Relaxed surfaces of BaPdF4 (I4/mcm)

Miller indices refer to the conventional cell with roughly a = 6.2 Å, c = 10.9 Å. A slab's termination, or an adsorbate's site, needn't be the most stable one. Unless it was free, the lattice is the bulk crystal's, which may come from another functional.

A (100) slab (8 Ba, 32 F and 8 Pd atoms), relaxed in r2SCAN:
48
Lattice="6.1805 0 0 0 10.8814 0 0 0 27.0622" pbc="T T F"
F 1.925 1.354 8.037
F 4.255 4.087 8.037
F 4.255 6.795 8.037
F 1.925 9.527 8.037
Pd 3.012 0 8.929
Pd 3.168 5.441 8.929
Ba 0 2.72 8.955
Ba 0 8.161 8.955
F 4.112 1.39 9.856
F 2.069 4.051 9.856
F 2.069 6.83 9.856
F 4.112 9.492 9.856
F 0.952 1.404 11.041
F 5.228 4.037 11.041
F 5.228 6.844 11.041
F 0.952 9.478 11.041
Pd 6.142 0 12.03
Ba 3.09 2.72 11.958
Pd 0.038 5.441 12.03
Ba 3.09 8.161 11.958
F 5.149 1.393 13.021
F 1.032 4.048 13.021
F 1.032 6.834 13.021
F 5.149 9.488 13.021
F 2.058 1.393 14.042
F 4.122 4.048 14.042
F 4.122 6.834 14.042
F 2.058 9.488 14.042
Pd 3.052 0 15.032
Pd 3.128 5.441 15.032
Ba 0 2.72 15.104
Ba 0 8.161 15.104
F 4.043 1.404 16.021
F 2.138 4.037 16.021
F 2.138 6.844 16.021
F 4.043 9.478 16.021
F 1.022 1.39 17.206
F 5.159 4.051 17.206
F 5.159 6.83 17.206
F 1.022 9.492 17.206
Pd 6.102 0 18.133
Ba 3.09 2.72 18.107
Pd 0.078 5.441 18.133
Ba 3.09 8.161 18.107
F 5.016 1.354 19.026
F 1.165 4.087 19.026
F 1.165 6.795 19.026
F 5.016 9.527 19.026

A (001) slab (4 Ba, 16 F and 4 Pd atoms), relaxed in r2SCAN:
24
Lattice="6.1805 0 0 0 6.1805 0 0 0 26.6814" pbc="T T F"
Pd 3.09 0 8.995
F 1.698 1.392 9.089
F 4.486 1.396 9.083
F 1.695 4.785 9.083
F 4.482 4.789 9.089
Ba 0 0 10.582
Ba 3.09 3.09 10.582
F 0.979 2.111 11.895
F 5.202 4.069 11.895
F 4.084 0.994 11.978
F 2.096 5.186 11.978
Pd 0 3.09 13.311
Pd 3.09 0 13.371
F 0.994 2.096 14.703
F 5.186 4.084 14.703
F 4.069 0.979 14.786
F 2.111 5.202 14.786
Ba 0 0 16.1
Ba 3.09 3.09 16.1
F 1.396 1.695 17.599
F 4.789 1.698 17.592
F 1.392 4.482 17.592
F 4.785 4.486 17.599
Pd 0 3.09 17.686

A (211) slab (16 Ba, 64 F and 16 Pd atoms), relaxed in r2SCAN with the first 38 atoms held:
96
Lattice="11.1848 0 0 1.5374 13.8722 0 0 0 26.5158" pbc="T T F"
F 5.554 1.536 11.265
F 6.322 8.472 11.265
Pd 5.977 3.468 11.353
F 6.4 5.401 11.442
Pd 6.745 10.404 11.353
F 7.169 12.337 11.442
F 10.62 4.615 11.741
F 3.457 6.923 11.651
F 11.388 11.551 11.741
F 4.226 13.859 11.651
Ba 2.092 4.656 12.023
Ba 2.861 11.592 12.023
F 7.754 3.066 12.128
F 8.523 10.002 12.128
Pd 9.392 5.843 12.693
Pd 10.161 12.779 12.693
F 10.261 1.684 13.258
F 11.03 8.62 13.258
Ba 4.739 0.095 13.363
Ba 5.507 7.031 13.363
F 7.396 0.135 13.645
F 8.164 7.071 13.645
F 4.142 4.764 13.734
F 4.911 11.7 13.734
F 1.199 6.286 13.943
F 1.968 13.222 13.943
Pd 0.854 1.282 14.032
Pd 1.623 8.218 14.032
F 1.277 3.215 14.121
F 2.046 10.151 14.121
F 9.519 4.737 14.33
F 10.288 11.673 14.33
F 5.497 2.429 14.42
F 6.265 9.365 14.42
Ba 8.154 2.47 14.702
Ba 8.923 9.406 14.702
F 2.632 0.88 14.807
F 3.4 7.816 14.807
F 6.705 11.897 7.602
F 6.247 4.865 8.11
F 9.534 6.554 8.053
Ba 3.871 4.624 8.157
Ba 4.369 11.652 8.163
F 8.804 0.563 8.512
F 2.845 2.335 8.484
F 3.417 9.344 8.51
F 10.453 4.066 8.77
Pd 11.194 5.879 8.786
F 11.911 7.689 8.867
F 0.305 0.689 9.006
F 10.376 11.663 8.974
Pd 11.754 13.103 8.962
F 4.604 6.961 9.057
Ba 8.151 13.147 9.196
F 5.506 13.81 9.166
Ba 7.327 6.896 9.297
F 8.341 9.223 9.276
F 1.756 5.232 9.515
F 2.08 11.897 9.467
Pd 2.727 1.184 10.061
Pd 3.376 8.135 10.056
Ba 10.561 9.335 10.371
Ba 9.933 2.296 10.486
F 4.195 3.905 10.614
F 4.971 10.882 10.573
F 1.408 2.357 11.008
F 8.45 0.057 11.121
F 9.309 6.981 11.102
F 2.118 9.286 11.068
Pd 4.261 3.645 15.369
Pd 4.979 10.569 15.351
Ba 11.613 4.638 15.999
F 6.054 6.676 16.03
Ba 12.245 11.667 15.977
F 6.828 13.093 16.072
F 3.048 4.914 16.335
F 3.748 11.825 16.268
F 7.318 4.341 16.453
F 9.893 2.703 16.647
F 11.212 9.367 16.642
F 9.066 11.347 16.626
Pd 8.755 13.292 16.624
F 6.944 1.319 16.712
Pd 7.839 6.157 16.735
F 4.25 2.524 16.975
F 8.523 8.062 17.03
F 4.916 9.435 16.973
F 10.766 13.641 17.038
Ba 3.174 0.284 17.197
Pd 10.794 1.076 17.241
Ba 3.824 7.199 17.178
Pd 10.523 7.59 17.217
F 1.219 2.188 17.392
F 1.227 6.895 17.422
F 9.665 5.744 17.566
F 2.182 13.384 17.841

A (312) slab (18 Ba, 72 F and 18 Pd atoms), relaxed in r2SCAN:
108
Lattice="6.9786 0 0 3.0097 16.1908 0 0 0 33.8271" pbc="T T F"
F 5.091 8.004 8.845
F 7.153 10.054 9.259
F 6.864 14.923 9.324
F 4.272 1.512 9.94
F 1.52 3.367 9.868
Ba 6.041 3.744 9.869
Pd 6.736 8.205 9.853
Ba 7.838 12.476 9.855
F 9.653 14.523 9.859
Pd 8.403 16.099 9.888
F 6.323 6.319 10.385
F 6.823 1.133 10.513
F 3.762 4.766 10.493
F 4.228 9.793 10.765
F 8.324 8.339 11.074
Ba 3.758 7.323 11.212
Ba 4.954 15.518 11.318
Pd 2.768 3.287 11.376
F 6.304 11.418 11.611
Pd 4.334 11.501 11.633
F 2.353 11.567 11.681
F 7.314 14.135 11.847
F 6.883 4.193 12.227
F 1.832 1.776 12.277
F 4.443 13.265 12.512
F 9.61 15.579 12.691
F 4.121 3.197 12.835
F 2.1 5.807 13.016
Pd 7.109 5.947 13.171
Ba 7.848 9.969 13.218
F 5.139 6.158 13.265
Ba 6.363 1.87 13.369
F 3.283 8.839 13.401
Pd 8.542 14.067 13.404
F 5.586 15.413 13.97
F 7.553 12.512 14.108
F 7.303 7.613 14.224
F 5.433 10.353 14.353
F 4.813 0.55 15.02
Ba 3.596 4.797 14.984
F 2.728 14.039 15.003
Pd 2.851 0.797 15.128
Pd 4.368 8.836 15.051
Ba 5.146 12.948 15.084
F 0.888 1.01 15.304
F 5.986 3.64 15.284
F 3.302 7.321 15.756
F 8.414 10.077 15.818
F 1.209 5.11 16.148
F 3.108 2.427 16.215
F 5.453 8.812 16.71
Ba 7.871 7.683 16.833
F 3.612 11.542 16.769
Pd 7.115 3.631 16.914
Pd 8.62 11.727 16.914
Ba 9.369 15.77 16.994
F 6.649 11.912 17.058
F 4.808 14.641 17.117
F 4.143 4.835 17.612
F 6.042 2.153 17.679
F 8.825 13.377 18.009
F 6.959 16.132 18.071
F 1.266 3.622 18.543
F 6.364 6.252 18.523
Pd 4.401 6.465 18.699
Ba 5.115 10.505 18.743
Ba 3.655 2.465 18.843
F 2.438 6.712 18.807
F 7.533 9.414 18.824
Pd 5.893 14.617 18.776
F 4.828 13.101 19.474
F 2.959 15.841 19.603
F 2.708 10.941 19.719
F 4.675 8.041 19.857
Pd 8.697 9.386 20.424
F 6.978 14.615 20.426
Ba 7.867 5.393 20.458
F 2.113 1.105 20.562
Ba 9.392 13.484 20.609
Pd 7.121 1.316 20.656
F 5.152 1.455 20.811
F 3.13 4.065 20.992
F 7.63 7.874 21.136
F 5.818 10.188 21.315
F 7.347 3.069 21.6
F 5.42 5.487 21.55
F 2.947 9.318 21.98
F 7.908 11.886 22.146
F 3.957 12.035 22.216
Pd 5.927 11.952 22.194
Pd 4.483 3.976 22.451
Ba 5.308 7.936 22.509
Ba 6.503 16.13 22.615
F 8.915 15.115 22.753
F 6.033 13.66 23.062
F 3.489 2.496 23.334
F 7.407 6.129 23.314
F 0.929 0.944 23.442
F 2.979 5.751 23.888
Pd 1.858 7.355 23.939
Ba 1.211 3.518 23.958
F 5.731 3.895 23.959
F 7.587 8.93 23.968
Ba 2.423 10.977 23.972
Pd 3.525 15.248 23.974
F 3.397 8.531 24.503
F 3.108 13.399 24.569
F 5.17 15.449 24.982

A (323) slab (14 Ba, 56 F and 14 Pd atoms), relaxed in r2SCAN with the first 30 atoms held:
84
Lattice="11.1848 0 0 -3.5855 11.9895 0 0 0 26.4249" pbc="T T F"
F 9.519 5.282 11.363
Ba 4.739 0.541 11.457
F 1.277 3.752 11.499
F 7.396 0.644 11.723
Pd 0.854 1.848 11.844
F 5.497 3.053 11.966
Ba 8.154 3.156 12.232
F -3.155 11.934 12.189
F -0.212 10.404 12.326
F 5.907 7.296 12.549
Pd 4.269 4.463 12.619
F 2.632 1.63 12.689
F 5.165 10.511 12.913
Ba 0.384 5.77 13.007
F 8.108 8.981 13.049
F 3.042 5.873 13.273
Pd 7.684 7.077 13.394
F 1.142 8.282 13.515
F 7.261 5.174 13.739
Ba 3.8 8.384 13.782
F -0.981 3.643 13.875
F 5.138 0.535 14.099
F -1.723 6.858 14.239
Pd -0.085 9.691 14.169
F 4.396 3.75 14.462
F 7.339 2.22 14.599
Ba 7.215 10.999 14.556
F -1.313 11.101 14.822
Pd 6.916 0.316 14.944
F 0.374 1.521 15.065
F 1.095 2.993 7.672
F 3.76 2.818 8.472
F 5.474 5.127 8.488
F 3.491 7.237 8.49
Pd 2.123 1.59 8.616
Ba 9.827 2.372 8.582
F 0.508 0.492 8.722
Pd 5.743 3.223 8.931
Ba 2.429 5.086 8.945
F -0.184 5.182 9.043
F -0.345 8.268 9.191
F 8.795 0.21 9.32
F 5.979 1.359 9.316
F 7.659 3.543 9.47
F 2.972 0.146 9.599
Pd -1.287 6.578 9.918
Ba 5.448 7.437 9.948
F 1.422 10.399 9.893
Pd 1.449 8.51 10.25
F 8.374 7.72 10.441
F 6.403 9.924 10.38
Ba -2.162 10.194 10.578
F 4.192 5.28 10.835
F 1.445 6.599 10.767
F 10.247 2.143 11.036
Pd 5.134 11.312 11.068
F 3.23 8.652 11.159
F 2.914 10.41 15.277
F 5.745 8.653 15.404
Ba 3.126 1.603 15.556
F 0.879 5.81 15.645
Pd -0.836 2.955 15.734
F 8.707 0.083 15.805
F 0.043 8.919 15.972
Ba 6.339 4.229 16.085
F 2.824 7.775 16.328
F 9.102 4.349 16.427
Pd 2.709 5.787 16.467
F 7.56 6.75 16.453
F 2.529 3.855 16.654
F 5.285 2.074 16.767
Ba -1.122 6.78 16.824
Pd 6.699 8.401 17.096
F 4.534 5.745 17.172
F -3.207 11.204 17.373
F 10.483 2.311 17.581
Ba 1.913 9.947 17.594
F -0.413 11.322 17.604
F 5.602 9.801 17.874
Pd -1.787 9.986 18.041
Ba 9.261 0.237 18.312
F 8.083 8.524 18.571
F -0.346 8.741 18.629
F 3.405 11.491 18.827

A (211) slab (16 Ba, 64 F and 16 Pd atoms), relaxed in r2SCAN:
96
Lattice="11.1848 0 0 1.5374 13.8722 0 0 0 26.5158" pbc="T T F"
F 1.764 9.998 8.199
F 3.981 3.775 8.448
F 5.268 11.447 8.565
F 1.361 2.557 8.661
Ba 10.642 9.502 8.709
Pd 3.224 1.955 8.9
Ba 9.891 2.371 8.909
F 9.663 7.171 8.966
F 8.881 0.142 9.065
F 5.167 1.514 9.124
Pd 5.842 3.437 9.28
F 6.345 5.276 9.385
F 6.131 8.95 9.373
Pd 6.905 10.741 9.355
F 7.658 12.547 9.402
F 2.647 0.192 9.478
F 10.704 4.719 9.486
Ba 3.048 11.496 9.744
F 3.321 7.075 9.824
F 11.547 11.668 9.828
F 7.625 2.974 10.01
Ba 2.093 5.028 10.02
F 8.61 10.078 10.16
Pd 9.489 5.951 10.487
Pd 10.28 12.893 10.688
Ba 5.506 7.179 11.104
F 11.153 8.844 11.158
F 10.254 1.742 11.285
Ba 6.41 13.748 11.296
F 8.263 7.153 11.447
F 4.202 4.713 11.474
F 7.468 0.254 11.587
F 4.904 11.661 11.706
F 2.111 13.259 11.751
Pd 0.926 1.325 11.88
F 1.293 3.276 11.92
F 2.296 10.199 11.922
F 9.45 4.695 12.038
F 1.08 6.433 11.958
Pd 1.706 8.315 11.967
F 5.473 2.352 12.203
F 10.227 11.736 12.305
F 6.302 9.378 12.5
F 2.732 0.93 12.56
Ba 8.977 9.41 12.636
Ba 8.058 2.519 12.732
F 3.414 7.807 12.794
Pd 4.268 3.637 13.131
Pd 5.039 10.614 13.385
F 5.893 6.443 13.722
Ba 12.434 11.732 13.784
Ba 11.514 4.841 13.88
F 3.005 4.873 14.016
F 6.575 13.32 13.956
F 10.264 2.514 14.211
F 3.834 11.898 14.312
Pd 7.601 5.936 14.549
F 11.041 9.556 14.478
F 7.011 4.051 14.593
F 8.226 7.818 14.558
F 8.014 10.975 14.596
Pd 8.381 12.926 14.636
F 7.196 0.992 14.764
F 4.403 2.59 14.81
F 0.301 0.124 14.928
F 5.105 9.537 15.041
F 1.044 7.097 15.068
Ba 2.897 0.503 15.22
F 10.237 12.509 15.23
F 9.338 5.407 15.358
Ba 3.801 7.072 15.412
Pd 10.212 1.358 15.828
Pd 11.003 8.3 16.028
F 0.697 4.173 16.356
Ba 7.214 9.222 16.495
F 1.682 11.277 16.506
F 8.944 2.582 16.688
F 5.986 7.176 16.692
Ba 6.259 2.755 16.771
F 5.123 0.187 17.038
F 9.788 9.532 17.029
F 1.649 1.704 17.114
F 3.176 5.301 17.143
F 2.961 8.975 17.131
Pd 2.401 3.51 17.161
Pd 3.465 10.814 17.235
F 4.14 12.736 17.392
F 10.073 0.236 17.451
F 10.829 7.08 17.55
Ba 10.601 11.88 17.607
Pd 6.083 12.296 17.616
Ba 9.85 4.749 17.806
F 7.946 11.694 17.855
F 4.039 2.804 17.951
F 5.326 10.476 18.068
F 7.543 4.253 18.317

A (301) slab (12 Ba, 48 F and 12 Pd atoms), relaxed in r2SCAN with the first 28 atoms held:
72
Lattice="6.1805 0 0 -3.0903 16.6121 0 0 0 28.8899" pbc="T T F"
Pd 3.09 10.691 12.174
F 2.095 6.529 12.399
F 0.996 0.978 12.466
Ba 0 13.364 12.68
F 4.086 9.138 12.893
F 5.185 3.588 12.961
Pd 3.09 16.037 13.186
F -2.095 11.874 13.411
F -0.996 6.324 13.479
Ba 3.09 2.098 13.692
F 2.095 14.484 13.905
F 0.996 8.934 13.973
Pd 0 4.771 14.198
F 5.185 0.608 14.423
F 0.996 11.67 14.491
Ba 3.09 7.444 14.704
F 0.996 3.218 14.917
F -0.996 14.279 14.985
Pd 0 10.117 15.21
F 0.996 5.954 15.435
F 2.095 0.404 15.503
Ba 3.09 12.789 15.716
F -0.996 8.563 15.929
F 4.086 3.013 15.997
Pd 0 15.462 16.222
F -0.996 11.299 16.447
F 4.086 5.749 16.515
Ba 0 1.523 16.728
F 1.042 9.967 7.952
F 1.221 12.623 8.546
Ba 2.913 8.462 8.766
Pd 0.037 11.178 9.126
F -1.166 15.431 9.059
F 1.09 7.1 9.51
F 1.9 1.483 9.569
F -1.131 9.667 9.712
Ba 3.096 13.899 9.701
F 4.175 4.176 10.01
Pd -0.08 16.607 10.185
F -0.991 12.406 10.327
F 4.089 6.889 10.445
Ba -0.011 2.717 10.702
F 1.028 15.066 10.825
F 2.08 9.526 10.94
Pd 3.11 5.33 11.18
F 4.117 1.197 11.343
F 2.1 12.259 11.484
Ba -0.002 7.984 11.623
F 2.081 3.781 11.892
F -2.107 14.829 11.964
F 0.988 13.893 16.909
F 2.064 8.286 17.062
Pd 3.153 4.125 17.279
F 4.094 0.025 17.475
F 2.076 11.054 17.536
Ba -0.005 6.805 17.699
F 2.362 2.397 17.813
F -0.281 4.199 17.751
F -2.017 13.759 18.016
Pd 3.169 9.508 18.197
Ba 0.013 12.214 18.695
F -2.022 16.491 18.684
F 2.078 5.032 18.753
F 4.245 7.999 18.82
Pd 3.069 14.904 19.242
F -1.909 10.68 19.306
Pd 0.671 3.645 19.361
F 5.428 2.286 19.566
Ba 3.196 0.983 19.834
F 1.988 13.373 19.788
F 1.974 15.998 20.437
F 1.753 2.92 20.823

A (112) slab (8 Ba, 32 F and 8 Pd atoms), relaxed in r2SCAN:
48
Lattice="6.9786 0 0 0 8.7406 0 0 0 29.9612" pbc="T T F"
F 2.501 2.185 8.019
F 1.658 5.194 9.253
F 1.658 7.917 9.253
F 4.886 2.185 9.518
Pd 2.883 2.185 9.873
Ba 6.405 0.085 9.952
Ba 6.405 4.286 9.952
Pd 2.857 6.555 9.967
F 0.893 2.185 10.249
F 4.065 5.156 10.716
F 4.065 7.955 10.716
F 6.798 6.555 11.297
F 3.221 2.185 11.868
F 6.053 0.772 12.428
F 6.053 3.599 12.428
F 2.059 6.555 13.009
Ba 3.608 0.002 13.249
Ba 3.608 4.369 13.249
Pd 0.151 2.185 13.31
Pd 0.095 6.555 13.269
F 5.115 6.555 13.539
F 1.229 0.776 14.177
F 1.229 3.594 14.177
F 4.169 2.185 14.73
F 0.346 6.555 15.231
F 3.286 5.146 15.785
F 3.286 7.965 15.785
F 6.378 2.185 16.423
Pd 4.419 2.185 16.692
Ba 0.907 4.372 16.713
Pd 4.363 6.555 16.651
Ba 0.907 8.739 16.713
F 2.456 2.185 16.952
F 5.44 5.142 17.533
F 5.44 7.969 17.533
F 1.293 6.555 18.093
F 4.695 2.185 18.665
F 0.449 0.786 19.245
F 0.449 3.584 19.245
F 3.621 6.555 19.712
Pd 1.658 2.185 19.994
Ba 5.088 4.455 20.009
Ba 5.088 8.656 20.009
Pd 1.631 6.555 20.088
F 6.607 6.555 20.443
F 2.857 0.824 20.709
F 2.857 3.546 20.709
F 2.014 6.555 21.942
